Relaxed structures: Fd-3m Ge(110) on Ama2 Sr2SnS4(010)

3 cells of Ge(110) on 1 of Sr2SnS4(010), with [1-1-2] along [001]; the film is strained by +5.0% and +2.0% in the plane and −1.7% along its normal. The learned potential PET-MAD placed the film on the substrate, for up to three pairs of terminations. DFT then relaxed up to 6 Å on each side of the interface, with the rest of the substrate held and the rest of the film rigid, and the same atoms of each slab alone.

The interface (Ge66H6S32Sn8Sr16), relaxed in r2SCAN+rVV10:
128
Lattice="7.2748 0 0 0 9.9942 0 0 0 56" pbc="T T F"
Sr 0.208 0.11 7.004
S 1.167 7.399 7.05
S 5.874 2.491 7.12
Sr 3.696 7.238 8.53
S 2.452 0.713 8.719
Sn 4.101 2.502 8.697
S 2.704 4.449 8.756
Sn 0.107 7.332 9.223
S 5.862 9.205 9.164
S 5.97 5.468 9.465
Sr 0.353 2.994 9.641
S 5.095 2.353 10.905
S 1.844 7.452 10.904
Sr 3.781 4.912 11.648
Sr 3.577 9.965 11.565
S 1.905 2.499 12.217
S 4.982 7.496 12.304
Sr 0.284 7.496 13.549
S 6.074 0.548 13.919
Sn 0.196 2.499 13.889
S 6.074 4.449 13.919
S 2.436 5.546 14.412
Sn 3.834 7.496 14.442
S 2.436 9.446 14.412
Sr 3.922 2.499 14.782
S 1.344 2.499 16.026
S 5.542 7.496 16.114
Sr 7.27 0 16.747
Sr 7.27 4.997 16.747
S 5.542 2.499 17.38
S 1.344 7.496 17.468
Sr 3.922 7.496 18.712
S 2.436 0.548 19.082
Sn 3.834 2.499 19.052
S 2.436 4.449 19.082
S 6.074 5.546 19.575
Sn 0.196 7.496 19.605
S 6.074 9.446 19.575
Sr 0.284 2.499 19.945
S 4.982 2.499 21.19
S 1.905 7.496 21.277
Sr 3.709 9.922 21.919
Sr 3.57 4.994 22.007
S 1.81 2.489 22.619
S 4.836 7.386 23.103
Sr 0.277 7.905 23.747
S 5.877 0.436 24.055
Sn 7.267 2.308 24.179
S 5.869 4.25 24.361
S 2.164 5.674 24.641
S 2.416 9.623 24.65
Sr 3.745 2.297 25.098
Sn 3.614 7.605 25.233
S 1.153 2.286 26.439
S 6.468 7.707 26.49
Sr 0.198 5.048 26.673
Ge 5.22 1.651 27.916
Ge 3.056 7.481 27.931
Ge 3.087 4.982 28.013
Ge 0.652 8.479 27.985
Ge 0.337 0.971 28.153
Ge 5.086 3.943 28.783
Ge 4.235 8.415 29.91
Ge 4.138 0.895 29.995
Ge 1.769 1.751 30.027
Ge 1.813 4.231 30.017
Ge 6.764 5.186 30.04
Ge 6.672 7.681 29.994
Ge 5.392 1.736 31.949
Ge 5.377 4.243 31.941
Ge 2.997 7.6 31.924
Ge 0.527 0.931 31.986
Ge 2.99 5.11 31.976
Ge 0.595 8.44 31.996
Ge 4.175 0.932 33.938
Ge 1.786 1.767 33.938
Ge 1.75 4.263 33.938
Ge 6.636 5.098 33.938
Ge 6.6 7.595 33.938
Ge 4.211 8.43 33.938
Ge 0.538 0.932 35.904
Ge 5.423 1.767 35.905
Ge 5.388 4.263 35.904
Ge 2.998 5.098 35.905
Ge 2.963 7.595 35.904
Ge 0.574 8.43 35.905
Ge 4.175 0.932 37.871
Ge 1.786 1.767 37.872
Ge 1.75 4.263 37.871
Ge 6.636 5.098 37.872
Ge 6.6 7.595 37.871
Ge 4.211 8.43 37.872
Ge 0.538 0.932 39.838
Ge 5.423 1.767 39.839
Ge 5.388 4.263 39.838
Ge 2.998 5.098 39.839
Ge 2.963 7.595 39.838
Ge 0.574 8.43 39.839
Ge 4.175 0.932 41.805
Ge 1.786 1.767 41.806
Ge 1.75 4.263 41.805
Ge 6.636 5.098 41.806
Ge 6.6 7.595 41.805
Ge 4.211 8.43 41.806
Ge 0.54 0.934 43.773
Ge 5.421 1.767 43.774
Ge 5.39 4.265 43.773
Ge 2.997 5.098 43.774
Ge 2.965 7.596 43.773
Ge 0.572 8.43 43.774
Ge 4.169 0.931 45.74
Ge 1.79 1.771 45.742
Ge 1.744 4.262 45.74
Ge 6.639 5.103 45.742
Ge 6.594 7.593 45.74
Ge 4.215 8.434 45.742
Ge 0.501 0.917 47.644
Ge 5.455 1.788 47.644
Ge 5.351 4.248 47.644
Ge 3.03 5.119 47.644
Ge 2.926 7.58 47.644
Ge 0.605 8.45 47.644
H 4.795 1.289 48.946
H 1.159 1.419 48.945
H 2.37 4.621 48.946
H 6.009 4.75 48.945
H 7.22 7.952 48.946
H 3.584 8.082 48.945

The strained slab of Fd-3m Ge(110) alone (Ge66H6), relaxed in r2SCAN+rVV10:
72
Lattice="7.2748 0 0 0 9.9942 0 0 0 34.56" pbc="T T F"
Ge 5.198 1.604 6.665
Ge 3.151 7.801 6.663
Ge 0.212 0.854 7.431
Ge 5.148 3.99 7.438
Ge 3.199 5.411 7.427
Ge 0.863 8.552 7.429
Ge 4.221 0.967 8.922
Ge 4.129 8.434 8.921
Ge 1.842 1.816 8.983
Ge 1.718 4.285 9
Ge 6.637 5.118 9
Ge 6.51 7.588 8.982
Ge 0.525 0.958 10.933
Ge 5.39 1.775 10.943
Ge 2.959 7.628 10.942
Ge 0.55 8.446 10.933
Ge 5.369 4.269 10.959
Ge 2.982 5.135 10.96
Ge 4.155 0.954 12.931
Ge 1.766 1.789 12.931
Ge 1.73 4.286 12.931
Ge 6.616 5.12 12.931
Ge 6.58 7.617 12.931
Ge 4.191 8.452 12.931
Ge 0.518 0.954 14.897
Ge 5.403 1.789 14.898
Ge 5.368 4.286 14.897
Ge 2.978 5.12 14.898
Ge 2.943 7.617 14.897
Ge 0.553 8.452 14.898
Ge 4.155 0.954 16.864
Ge 1.766 1.789 16.865
Ge 1.73 4.286 16.864
Ge 6.616 5.12 16.865
Ge 6.58 7.617 16.864
Ge 4.191 8.452 16.865
Ge 0.518 0.954 18.831
Ge 5.403 1.789 18.832
Ge 5.368 4.286 18.831
Ge 2.978 5.12 18.832
Ge 2.943 7.617 18.831
Ge 0.553 8.452 18.832
Ge 4.155 0.954 20.798
Ge 1.766 1.789 20.799
Ge 1.73 4.286 20.798
Ge 6.616 5.12 20.799
Ge 6.58 7.617 20.798
Ge 4.191 8.452 20.799
Ge 0.52 0.956 22.767
Ge 5.401 1.789 22.767
Ge 5.37 4.287 22.767
Ge 2.976 5.12 22.767
Ge 2.945 7.619 22.767
Ge 0.551 8.452 22.767
Ge 4.149 0.953 24.733
Ge 1.769 1.793 24.735
Ge 1.724 4.284 24.733
Ge 6.619 5.125 24.735
Ge 6.574 7.616 24.733
Ge 4.194 8.456 24.735
Ge 0.481 0.939 26.637
Ge 5.435 1.81 26.637
Ge 5.331 4.271 26.637
Ge 3.01 5.141 26.637
Ge 2.906 7.602 26.637
Ge 0.585 8.473 26.637
H 4.775 1.311 27.939
H 1.139 1.441 27.938
H 2.35 4.643 27.939
H 5.989 4.772 27.938
H 7.2 7.974 27.939
H 3.564 8.104 27.938
